Relaxed structures from a DFT study of CH3CH adsorbed on W(110)

They can include metastable forms and reference structures, such as a clean host or a free molecule. Learned potentials proposed many of the starting structures, and made any amorphous part.

A slab (C2H4W64), relaxed in rev-vdW-DF2 with the first 32 atoms held:
70
Lattice="10.9878 0 0 -3.6626 10.3594 0 0 0 22.5" pbc="T T F"
W 0 0 6
W 2.747 0 6
W 5.494 0 6
W 8.241 0 6
W -0.916 2.59 6
W 1.831 2.59 6
W 4.578 2.59 6
W 7.325 2.59 6
W -1.831 5.18 6
W 0.916 5.18 6
W 3.663 5.18 6
W 6.41 5.18 6
W -2.747 7.769 6
W 0 7.769 6
W 2.747 7.769 6
W 5.494 7.769 6
W 0.916 1.295 8.243
W 3.663 1.295 8.243
W 6.41 1.295 8.243
W 9.156 1.295 8.243
W 0 3.885 8.243
W 2.747 3.885 8.243
W 5.494 3.885 8.243
W 8.241 3.885 8.243
W -0.916 6.475 8.243
W 1.831 6.475 8.243
W 4.578 6.475 8.243
W 7.325 6.475 8.243
W -1.831 9.064 8.243
W 0.916 9.064 8.243
W 3.663 9.064 8.243
W 6.41 9.064 8.243
W 2.744 0 10.487
W 5.494 0 10.492
W 8.241 0 10.494
W 1.824 2.592 10.493
W 4.577 2.591 10.487
W 7.326 2.59 10.492
W 10.075 2.573 10.472
W 0.91 5.184 10.501
W 3.659 5.186 10.493
W 6.409 5.183 10.487
W 9.157 5.169 10.494
W -2.743 7.767 10.489
W 0.01 7.772 10.494
W 2.764 7.772 10.472
W 5.498 7.768 10.488
W -3.66 10.356 10.488
W 9.17 1.304 12.649
W 8.226 3.884 12.648
W 3.659 9.048 12.649
W 0.911 9.079 12.648
W 0.919 1.301 12.66
W 3.662 1.297 12.656
W 6.418 1.289 12.661
W -0.002 3.881 12.694
W 2.786 3.857 12.656
W 5.492 3.884 12.656
W -0.962 6.508 12.698
W 1.834 6.478 12.694
W 4.574 6.47 12.66
W 7.326 6.474 12.663
W -1.83 9.064 12.663
W 6.41 9.064 12.653
C 0.431 5.523 14.133
H -0.507 6.185 14.5
H 1.853 4.527 15.468
C 0.953 5.156 15.53
H 0.192 4.597 16.103
H 1.213 6.06 16.106

A slab (C2H4W64), relaxed in rev-vdW-DF2 with the first 32 atoms held:
70
Lattice="10.9878 0 0 -3.6626 10.3594 0 0 0 22.5" pbc="T T F"
W 0 0 6
W 2.747 0 6
W 5.494 0 6
W 8.241 0 6
W -0.916 2.59 6
W 1.831 2.59 6
W 4.578 2.59 6
W 7.325 2.59 6
W -1.831 5.18 6
W 0.916 5.18 6
W 3.663 5.18 6
W 6.41 5.18 6
W -2.747 7.769 6
W 0 7.769 6
W 2.747 7.769 6
W 5.494 7.769 6
W 0.916 1.295 8.243
W 3.663 1.295 8.243
W 6.41 1.295 8.243
W 9.156 1.295 8.243
W 0 3.885 8.243
W 2.747 3.885 8.243
W 5.494 3.885 8.243
W 8.241 3.885 8.243
W -0.916 6.475 8.243
W 1.831 6.475 8.243
W 4.578 6.475 8.243
W 7.325 6.475 8.243
W -1.831 9.064 8.243
W 0.916 9.064 8.243
W 3.663 9.064 8.243
W 6.41 9.064 8.243
W 2.753 0 10.485
W 8.24 0 10.483
W 1.831 2.59 10.49
W 4.574 2.583 10.497
W 7.327 2.588 10.488
W 10.071 2.589 10.485
W 0.918 5.178 10.482
W 3.666 5.181 10.494
W 6.41 5.157 10.467
W 9.148 5.18 10.495
W -0.007 7.776 10.494
W 2.747 7.772 10.484
W 5.497 7.757 10.497
W 8.235 7.772 10.497
W -3.65 10.355 10.496
W 1.835 10.357 10.49
W -0.866 6.425 12.634
W 4.57 6.477 12.646
W 0.935 9.061 12.643
W 0.918 1.312 12.65
W 3.667 1.29 12.652
W 6.415 1.299 12.655
W 9.153 1.303 12.662
W 0.007 3.876 12.659
W 2.754 3.88 12.659
W 5.509 3.897 12.651
W 8.244 3.894 12.665
W 1.83 6.475 12.658
W 7.348 6.474 12.725
W -1.847 9.064 12.745
W 3.664 9.066 12.665
W 6.35 9.125 12.674
C 7.649 8.072 14.142
H 6.684 8.582 14.564
H -1.288 8.9 14.678
C -2.25 8.391 15.137
H -1.808 7.497 15.602
H -2.558 9.12 15.902

A slab (C2H4W64), relaxed in rev-vdW-DF2 with the first 32 atoms held:
70
Lattice="10.9878 0 0 -3.6626 10.3594 0 0 0 22.5" pbc="T T F"
W 0 0 6
W 2.747 0 6
W 5.494 0 6
W 8.241 0 6
W -0.916 2.59 6
W 1.831 2.59 6
W 4.578 2.59 6
W 7.325 2.59 6
W -1.831 5.18 6
W 0.916 5.18 6
W 3.663 5.18 6
W 6.41 5.18 6
W -2.747 7.769 6
W 0 7.769 6
W 2.747 7.769 6
W 5.494 7.769 6
W 0.916 1.295 8.243
W 3.663 1.295 8.243
W 6.41 1.295 8.243
W 9.156 1.295 8.243
W 0 3.885 8.243
W 2.747 3.885 8.243
W 5.494 3.885 8.243
W 8.241 3.885 8.243
W -0.916 6.475 8.243
W 1.831 6.475 8.243
W 4.578 6.475 8.243
W 7.325 6.475 8.243
W -1.831 9.064 8.243
W 0.916 9.064 8.243
W 3.663 9.064 8.243
W 6.41 9.064 8.243
W 0 0.001 10.488
W 5.483 0.002 10.5
W 8.241 0.003 10.492
W -0.911 2.587 10.488
W 1.838 2.584 10.489
W 4.587 2.587 10.486
W 7.339 2.594 10.472
W 0.917 5.175 10.487
W 3.661 5.178 10.487
W 6.41 5.181 10.49
W 9.154 5.176 10.492
W -0.003 7.749 10.464
W -2.747 7.771 10.492
W 2.737 7.771 10.499
W 5.491 7.77 10.492
W -0.906 10.346 10.5
W 0.896 1.288 12.638
W 2.754 3.892 12.645
W 5.498 3.9 12.645
W 8.243 3.872 12.648
W -0.897 6.483 12.649
W -1.837 9.054 12.647
W 3.66 1.313 12.716
W 6.42 1.301 12.673
W 9.146 1.286 12.662
W 0.006 3.882 12.656
W 1.835 6.477 12.663
W 4.584 6.465 12.664
W 7.335 6.471 12.662
W 0.913 9.038 12.722
W 3.714 9.017 12.659
W 6.412 9.06 12.663
C 4.977 0.283 14.153
H 6.049 0.443 14.541
H 3.127 1.414 14.741
C 4.016 0.818 15.199
H 3.492 0.025 15.75
H 4.486 1.539 15.883

A slab (C2H4W64), relaxed in rev-vdW-DF2 with the first 32 atoms held:
70
Lattice="10.9878 0 0 -3.6626 10.3594 0 0 0 22.5" pbc="T T F"
W 0 0 6
W 2.747 0 6
W 5.494 0 6
W 8.241 0 6
W -0.916 2.59 6
W 1.831 2.59 6
W 4.578 2.59 6
W 7.325 2.59 6
W -1.831 5.18 6
W 0.916 5.18 6
W 3.663 5.18 6
W 6.41 5.18 6
W -2.747 7.769 6
W 0 7.769 6
W 2.747 7.769 6
W 5.494 7.769 6
W 0.916 1.295 8.243
W 3.663 1.295 8.243
W 6.41 1.295 8.243
W 9.156 1.295 8.243
W 0 3.885 8.243
W 2.747 3.885 8.243
W 5.494 3.885 8.243
W 8.241 3.885 8.243
W -0.916 6.475 8.243
W 1.831 6.475 8.243
W 4.578 6.475 8.243
W 7.325 6.475 8.243
W -1.831 9.064 8.243
W 0.916 9.064 8.243
W 3.663 9.064 8.243
W 6.41 9.064 8.243
W 0.013 0.001 10.494
W 2.764 0.013 10.466
W 5.5 0 10.49
W -0.915 2.589 10.488
W 1.831 2.592 10.491
W 4.581 2.592 10.492
W 7.33 2.586 10.49
W 0.909 5.185 10.492
W 3.659 5.18 10.489
W 6.405 5.164 10.467
W 9.15 5.181 10.496
W -2.748 7.775 10.493
W -0.004 7.777 10.5
W 2.748 7.771 10.486
W 5.5 7.766 10.493
W 4.587 10.357 10.49
W 3.659 1.277 12.647
W 5.503 3.887 12.644
W 4.573 6.477 12.646
W 0.908 1.294 12.652
W 6.415 1.29 12.656
W 9.165 1.285 12.652
W -0.004 3.886 12.657
W 2.752 3.878 12.655
W 8.245 3.897 12.657
W -0.862 6.455 12.675
W 1.834 6.481 12.658
W 7.32 6.478 12.686
W 6.407 9.05 12.704
W -1.806 9.076 12.698
W 0.918 9.062 12.663
W 3.678 9.056 12.655
C 7.842 8.121 14.17
H 7.97 6.964 14.429
C 7.721 8.663 15.6
H -3.388 9.755 15.597
H 6.851 8.218 16.113
H -2.367 8.428 16.193

A slab (C2H4W64), relaxed in rev-vdW-DF2 with the first 32 atoms held:
70
Lattice="10.9878 0 0 -3.6626 10.3594 0 0 0 22.5" pbc="T T F"
W 0 0 6
W 2.747 0 6
W 5.494 0 6
W 8.241 0 6
W -0.916 2.59 6
W 1.831 2.59 6
W 4.578 2.59 6
W 7.325 2.59 6
W -1.831 5.18 6
W 0.916 5.18 6
W 3.663 5.18 6
W 6.41 5.18 6
W -2.747 7.769 6
W 0 7.769 6
W 2.747 7.769 6
W 5.494 7.769 6
W 0.916 1.295 8.243
W 3.663 1.295 8.243
W 6.41 1.295 8.243
W 9.156 1.295 8.243
W 0 3.885 8.243
W 2.747 3.885 8.243
W 5.494 3.885 8.243
W 8.241 3.885 8.243
W -0.916 6.475 8.243
W 1.831 6.475 8.243
W 4.578 6.475 8.243
W 7.325 6.475 8.243
W -1.831 9.064 8.243
W 0.916 9.064 8.243
W 3.663 9.064 8.243
W 6.41 9.064 8.243
W 2.75 -0.001 10.49
W 5.494 0 10.484
W 8.241 0.002 10.49
W -0.916 2.591 10.492
W 1.832 2.577 10.473
W 4.573 2.589 10.493
W 7.325 2.592 10.486
W -1.83 5.182 10.483
W 0.919 5.176 10.492
W 3.661 5.184 10.494
W 6.406 5.186 10.497
W -2.743 7.769 10.489
W 0.005 7.769 10.487
W 2.757 7.767 10.496
W 5.502 7.77 10.486
W 7.324 10.357 10.496
W -0.007 3.884 12.634
W 3.657 9.085 12.637
W 0.922 1.294 12.654
W 3.667 1.313 12.66
W 6.41 1.292 12.66
W 9.164 1.289 12.657
W 5.559 3.845 12.651
W 2.78 3.887 12.69
W 8.246 3.889 12.662
W -0.911 6.468 12.659
W 1.792 6.501 12.707
W 4.61 6.472 12.73
W 7.339 6.472 12.657
W -1.824 9.064 12.657
W 0.921 9.064 12.658
W 6.42 9.064 12.653
C 3.105 5.547 14.136
H 2.891 4.489 14.58
H 4.778 6.903 14.766
C 3.935 6.237 15.199
H 3.351 6.973 15.772
H 4.461 5.539 15.867
